Relaxed structures from a DFT study of CH3 adsorbed on Al-terminated RuAl(100) precovered with 7.4 CH3 per nm²

They can include metastable forms and reference structures, such as a clean host or a free molecule. Learned potentials proposed many of the starting structures, and made any amorphous part.

A slab (Al48C9H27Ru36), relaxed in rev-vdW-DF2 with the first 48 atoms held:
120
Lattice="10.7907 0 0 -4.1503 9.9606 0 0 0 25" pbc="T T F"
Al 0 0 6
Al 4.15 0.83 6
Al 8.3 1.66 6
Al 1.66 2.49 6
Al 5.81 3.32 6
Al -0.83 4.15 6
Al 3.32 4.98 6
Al 7.471 5.81 6
Al 0.83 6.64 6
Al 4.98 7.471 6
Al -1.66 8.3 6
Al 2.49 9.131 6
Ru 2.075 0.415 7.496
Ru 6.225 1.245 7.496
Ru -0.415 2.075 7.496
Ru 3.735 2.905 7.496
Ru 7.886 3.735 7.496
Ru 1.245 4.565 7.496
Ru 5.395 5.395 7.496
Ru -1.245 6.225 7.496
Ru 2.905 7.056 7.496
Ru 7.055 7.886 7.496
Ru 0.415 8.716 7.496
Ru 4.565 9.546 7.496
Al 0 0 8.993
Al 4.15 0.83 8.993
Al 8.3 1.66 8.993
Al 1.66 2.49 8.993
Al 5.81 3.32 8.993
Al -0.83 4.15 8.993
Al 3.32 4.98 8.993
Al 7.471 5.81 8.993
Al 0.83 6.64 8.993
Al 4.98 7.471 8.993
Al -1.66 8.3 8.993
Al 2.49 9.131 8.993
Ru 2.075 0.415 10.489
Ru 6.225 1.245 10.489
Ru -0.415 2.075 10.489
Ru 3.735 2.905 10.489
Ru 7.886 3.735 10.489
Ru 1.245 4.565 10.489
Ru 5.395 5.395 10.489
Ru -1.245 6.225 10.489
Ru 2.905 7.056 10.489
Ru 7.055 7.886 10.489
Ru 0.415 8.716 10.489
Ru 4.565 9.546 10.489
Al 4.128 0.826 11.973
Al 8.319 1.687 11.961
Al 1.68 2.507 11.989
Al 5.809 3.305 11.974
Al -0.825 4.158 12.024
Al 3.313 4.998 12.003
Al 7.478 5.835 11.989
Al 0.808 6.607 12.008
Al 4.985 7.449 11.973
Al -1.641 8.301 12.003
Al 2.483 9.12 11.971
Al 6.627 9.953 11.974
Ru 2.002 0.422 13.506
Ru 6.23 1.227 13.456
Ru -0.349 2.067 13.508
Ru 3.742 2.96 13.517
Ru 7.852 3.793 13.508
Ru 5.429 5.331 13.506
Ru 2.852 7.067 13.514
Ru 7.103 7.913 13.518
Ru 0.445 8.671 13.515
Ru 4.547 9.543 13.456
Ru 1.255 4.545 13.564
Ru -1.268 6.226 13.564
Al 4.127 0.825 14.692
Al 8.32 1.689 14.693
Al 4.985 7.447 14.693
Al 1.72 2.498 15.098
Al 5.811 3.229 15.073
Al -0.859 4.107 15.063
Al 3.357 5.046 15.07
Al 7.455 5.868 15.099
Al 0.79 6.58 15.094
Al -1.615 8.36 15.07
Al 2.504 9.153 15.063
Al 6.556 9.928 15.073
C 5.779 2.789 17.026
C -1.165 3.645 16.987
C 3.726 5.474 16.99
C -1.37 8.862 16.992
C 2.648 9.373 17.042
C 6.157 9.736 17.027
C 1.894 2.472 17.087
H 4.811 5.572 17.137
C 7.364 6.01 17.088
C 0.698 6.443 17.083
H -1.692 9.903 17.139
H 5.19 1.867 17.187
H -0.752 2.648 17.197
H 8.545 3.612 17.189
H 3.269 6.439 17.248
H 5.545 8.831 17.192
H 7.389 0.308 17.291
H -0.305 8.805 17.258
H 9.71 0.614 17.419
H 2.938 2.295 17.392
H 6.782 2.573 17.429
H 1.128 5.491 17.421
H -0.346 6.477 17.421
H 6.796 6.902 17.397
H 1.591 3.437 17.518
H -2.42 6.102 17.518
H 3.147 8.521 17.531
H 1.668 9.499 17.529
H 1.271 1.701 17.563
H 6.895 5.135 17.56
H 1.238 7.25 17.596
H 5.33 3.564 17.66
H -0.724 4.336 17.718
H 3.361 4.735 17.718
H -1.92 8.243 17.716
H -3.747 9.638 17.666

A slab (Al48C9H27Ru36), relaxed in rev-vdW-DF2 with the first 48 atoms held:
120
Lattice="10.7907 0 0 -4.1503 9.9606 0 0 0 25" pbc="T T F"
Al 0 0 6
Al 4.15 0.83 6
Al 8.3 1.66 6
Al 1.66 2.49 6
Al 5.81 3.32 6
Al -0.83 4.15 6
Al 3.32 4.98 6
Al 7.471 5.81 6
Al 0.83 6.64 6
Al 4.98 7.471 6
Al -1.66 8.3 6
Al 2.49 9.131 6
Ru 2.075 0.415 7.496
Ru 6.225 1.245 7.496
Ru -0.415 2.075 7.496
Ru 3.735 2.905 7.496
Ru 7.886 3.735 7.496
Ru 1.245 4.565 7.496
Ru 5.395 5.395 7.496
Ru -1.245 6.225 7.496
Ru 2.905 7.056 7.496
Ru 7.055 7.886 7.496
Ru 0.415 8.716 7.496
Ru 4.565 9.546 7.496
Al 0 0 8.993
Al 4.15 0.83 8.993
Al 8.3 1.66 8.993
Al 1.66 2.49 8.993
Al 5.81 3.32 8.993
Al -0.83 4.15 8.993
Al 3.32 4.98 8.993
Al 7.471 5.81 8.993
Al 0.83 6.64 8.993
Al 4.98 7.471 8.993
Al -1.66 8.3 8.993
Al 2.49 9.131 8.993
Ru 2.075 0.415 10.489
Ru 6.225 1.245 10.489
Ru -0.415 2.075 10.489
Ru 3.735 2.905 10.489
Ru 7.886 3.735 10.489
Ru 1.245 4.565 10.489
Ru 5.395 5.395 10.489
Ru -1.245 6.225 10.489
Ru 2.905 7.056 10.489
Ru 7.055 7.886 10.489
Ru 0.415 8.716 10.489
Ru 4.565 9.546 10.489
Al 0.007 0.011 11.971
Al 4.131 0.83 12.003
Al 8.296 1.682 11.973
Al 1.682 2.523 12.008
Al 5.802 3.295 11.989
Al -0.823 4.132 12.003
Al 3.315 4.973 12.024
Al 7.473 5.826 11.974
Al 0.811 6.624 11.989
Al 4.962 7.443 11.961
Al -1.638 8.305 11.973
Al 2.504 9.138 11.974
Ru 2.045 0.459 13.514
Ru 6.177 1.218 13.517
Ru -0.362 2.064 13.515
Ru 7.851 3.8 13.507
Ru 5.428 5.337 13.507
Ru -1.252 6.17 13.518
Ru 2.839 7.064 13.508
Ru 7.051 7.903 13.457
Ru 0.487 8.709 13.506
Ru 4.584 9.548 13.456
Ru 3.758 2.905 13.564
Ru 1.235 4.586 13.564
Al 8.296 1.684 14.692
Al 4.961 7.441 14.693
Al -1.637 8.305 14.693
Al 4.104 0.771 15.069
Al 1.7 2.55 15.094
Al 5.826 3.261 15.099
Al -0.868 4.085 15.071
Al 3.348 5.023 15.062
Al 7.469 5.902 15.073
Al 0.771 6.633 15.099
Al 2.575 9.164 15.073
Al 6.626 9.939 15.063
C 3.853 0.267 16.989
C -1.235 3.663 16.993
C 3.658 5.485 16.986
C 7.497 6.343 17.026
C 2.97 9.359 17.027
C 6.478 9.721 17.042
C 1.792 2.689 17.083
C 5.916 3.115 17.088
H 8.471 3.563 17.142
C 0.601 6.662 17.087
H 0.03 9.188 17.136
H 7.741 0.298 17.19
H 4.739 5.505 17.189
H 3.257 6.487 17.195
H -2.694 7.257 17.19
H 2.788 0.318 17.251
H -0.776 2.7 17.255
H 5.884 8.827 17.29
H 6.479 2.22 17.396
H 2.835 2.657 17.421
H 1.359 3.64 17.42
H 6.495 6.572 17.424
H -0.441 6.842 17.395
H 3.558 8.516 17.424
H 10.131 0.613 17.529
H 4.908 3.027 17.519
H 0.903 5.697 17.518
H -3.334 9.592 17.53
H 1.253 1.881 17.597
H 6.389 3.987 17.562
H 1.227 7.432 17.56
H 4.397 0.887 17.716
H -0.87 4.405 17.718
H 3.207 4.801 17.717
H 7.931 5.563 17.665
H 2.082 9.469 17.663

A slab (Al48C9H27Ru36), relaxed in rev-vdW-DF2 with the first 48 atoms held:
120
Lattice="10.7907 0 0 -4.1503 9.9606 0 0 0 25" pbc="T T F"
Al 0 0 6
Al 4.15 0.83 6
Al 8.3 1.66 6
Al 1.66 2.49 6
Al 5.81 3.32 6
Al -0.83 4.15 6
Al 3.32 4.98 6
Al 7.471 5.81 6
Al 0.83 6.64 6
Al 4.98 7.471 6
Al -1.66 8.3 6
Al 2.49 9.131 6
Ru 2.075 0.415 7.496
Ru 6.225 1.245 7.496
Ru -0.415 2.075 7.496
Ru 3.735 2.905 7.496
Ru 7.886 3.735 7.496
Ru 1.245 4.565 7.496
Ru 5.395 5.395 7.496
Ru -1.245 6.225 7.496
Ru 2.905 7.056 7.496
Ru 7.055 7.886 7.496
Ru 0.415 8.716 7.496
Ru 4.565 9.546 7.496
Al 0 0 8.993
Al 4.15 0.83 8.993
Al 8.3 1.66 8.993
Al 1.66 2.49 8.993
Al 5.81 3.32 8.993
Al -0.83 4.15 8.993
Al 3.32 4.98 8.993
Al 7.471 5.81 8.993
Al 0.83 6.64 8.993
Al 4.98 7.471 8.993
Al -1.66 8.3 8.993
Al 2.49 9.131 8.993
Ru 2.075 0.415 10.489
Ru 6.225 1.245 10.489
Ru -0.415 2.075 10.489
Ru 3.735 2.905 10.489
Ru 7.886 3.735 10.489
Ru 1.245 4.565 10.489
Ru 5.395 5.395 10.489
Ru -1.245 6.225 10.489
Ru 2.905 7.056 10.489
Ru 7.055 7.886 10.489
Ru 0.415 8.716 10.489
Ru 4.565 9.546 10.489
Al 0.019 0.017 11.989
Al 4.149 0.815 11.973
Al 8.306 1.668 12.024
Al 1.653 2.508 12.003
Al 5.818 3.345 11.989
Al -0.852 4.117 12.008
Al 3.325 4.958 11.973
Al 7.49 5.81 12.003
Al 0.823 6.63 11.971
Al 4.967 7.463 11.974
Al -1.682 8.296 11.973
Al 2.509 9.158 11.961
Ru 2.082 0.47 13.517
Ru 6.193 1.303 13.508
Ru 3.769 2.841 13.506
Ru 1.192 4.577 13.514
Ru 5.444 5.423 13.518
Ru -1.215 6.181 13.515
Ru 2.887 7.053 13.457
Ru 6.983 7.892 13.506
Ru 0.42 8.698 13.456
Ru 4.632 9.537 13.508
Ru -0.405 2.055 13.564
Ru 7.862 3.736 13.565
Al 3.325 4.957 14.693
Al -1.684 8.296 14.692
Al 2.51 9.16 14.693
Al 0.061 0.008 15.098
Al 4.152 0.739 15.072
Al 8.272 1.617 15.063
Al 1.698 2.556 15.069
Al 5.795 3.377 15.099
Al -0.869 4.09 15.094
Al 7.516 5.87 15.07
Al 0.845 6.663 15.062
Al 4.896 7.438 15.073
C 4.12 0.298 17.026
C 7.968 1.154 16.987
C 2.068 2.985 16.989
C 7.761 6.371 16.992
C 0.989 6.885 17.041
C 4.499 7.245 17.027
H 3.153 3.079 17.136
C 5.704 3.519 17.088
C -0.959 3.953 17.084
H 7.439 7.412 17.138
C -3.915 9.943 17.087
H 8.381 0.158 17.198
H 6.888 1.122 17.19
H 1.615 3.953 17.245
H 3.89 6.337 17.192
H -0.616 9.335 17.186
H -1.966 6.312 17.26
H 1.578 7.782 17.29
H 5.123 0.086 17.429
H -0.529 3.002 17.421
H 8.788 3.988 17.422
H 5.135 4.41 17.398
H 3.897 8.081 17.419
H -2.871 9.769 17.392
H -0.07 0.947 17.516
H 6.711 3.613 17.519
H 1.49 6.035 17.531
H 0.008 7.01 17.527
H 5.237 2.643 17.559
H -0.418 4.761 17.595
H 6.255 9.172 17.563
H 3.669 1.072 17.66
H 8.409 1.846 17.717
H 1.7 2.249 17.719
H 7.208 5.752 17.715
H 5.385 7.15 17.666

A slab (Al48C8H24Ru36), relaxed in rev-vdW-DF2 with the first 48 atoms held:
116
Lattice="10.7907 0 0 -4.1503 9.9606 0 0 0 25" pbc="T T F"
Al 0 0 6
Al 4.15 0.83 6
Al 8.3 1.66 6
Al 1.66 2.49 6
Al 5.81 3.32 6
Al -0.83 4.15 6
Al 3.32 4.98 6
Al 7.471 5.81 6
Al 0.83 6.64 6
Al 4.98 7.471 6
Al -1.66 8.3 6
Al 2.49 9.131 6
Ru 2.075 0.415 7.496
Ru 6.225 1.245 7.496
Ru -0.415 2.075 7.496
Ru 3.735 2.905 7.496
Ru 7.886 3.735 7.496
Ru 1.245 4.565 7.496
Ru 5.395 5.395 7.496
Ru -1.245 6.225 7.496
Ru 2.905 7.056 7.496
Ru 7.055 7.886 7.496
Ru 0.415 8.716 7.496
Ru 4.565 9.546 7.496
Al 0 0 8.993
Al 4.15 0.83 8.993
Al 8.3 1.66 8.993
Al 1.66 2.49 8.993
Al 5.81 3.32 8.993
Al -0.83 4.15 8.993
Al 3.32 4.98 8.993
Al 7.471 5.81 8.993
Al 0.83 6.64 8.993
Al 4.98 7.471 8.993
Al -1.66 8.3 8.993
Al 2.49 9.131 8.993
Ru 2.075 0.415 10.489
Ru 6.225 1.245 10.489
Ru -0.415 2.075 10.489
Ru 3.735 2.905 10.489
Ru 7.886 3.735 10.489
Ru 1.245 4.565 10.489
Ru 5.395 5.395 10.489
Ru -1.245 6.225 10.489
Ru 2.905 7.056 10.489
Ru 7.055 7.886 10.489
Ru 0.415 8.716 10.489
Ru 4.565 9.546 10.489
Al 4.134 0.825 11.969
Al 8.299 1.681 11.956
Al 1.68 2.511 11.969
Al 5.821 3.311 11.979
Al -0.827 4.167 12.013
Al 3.321 4.995 12.002
Al 7.471 5.836 11.998
Al 0.805 6.627 12.003
Al 4.984 7.447 11.985
Al -1.642 8.285 12.003
Al 2.489 9.113 11.981
Al 6.627 9.944 11.974
Ru 2.025 0.394 13.483
Ru 6.221 1.22 13.462
Ru -0.398 2.066 13.465
Ru 3.775 2.953 13.526
Ru 7.872 3.8 13.522
Ru 1.246 4.595 13.543
Ru 5.423 5.332 13.529
Ru 2.852 7.053 13.533
Ru 7.102 7.914 13.54
Ru 0.444 8.681 13.524
Ru 4.555 9.543 13.474
Ru -1.273 6.218 13.579
Al 4.128 0.823 14.713
Al 8.296 1.687 14.694
Al 1.683 2.499 14.738
Al 4.983 7.447 14.71
Al 10.727 0.002 15.063
Al 5.849 3.235 15.083
Al -0.839 4.094 15.065
Al 3.344 5.021 15.085
Al 7.446 5.862 15.112
Al 0.777 6.608 15.106
Al -1.614 8.355 15.077
Al 2.513 9.14 15.069
C 10.528 0.068 17.047
C 5.894 2.755 17.029
C -0.908 3.627 17.014
C -1.373 8.961 16.981
H 2.483 0.061 17.06
C 3.571 5.204 17.058
C 7.317 5.983 17.102
C 0.614 6.452 17.09
C 2.703 9.281 17.053
H 5.305 1.837 17.205
H 9.233 2.749 17.184
H 7.408 0.23 17.333
H 9.51 0.373 17.332
H 4.639 5.269 17.304
H -0.314 8.884 17.265
H 6.92 2.528 17.371
H 0.089 3.345 17.396
H 0.975 5.473 17.43
H 3.096 6.124 17.425
H -0.435 6.54 17.401
H 6.507 6.667 17.411
H 0.43 0.775 17.531
H -2.544 6.373 17.541
H 3.261 8.426 17.469
H 6.554 9.04 17.503
H 3.15 4.364 17.637
H 7.121 5.009 17.571
H 1.184 7.221 17.629
H 1.739 9.332 17.582
H 5.495 3.522 17.705
H -1.288 4.434 17.654
H -1.954 8.42 17.744
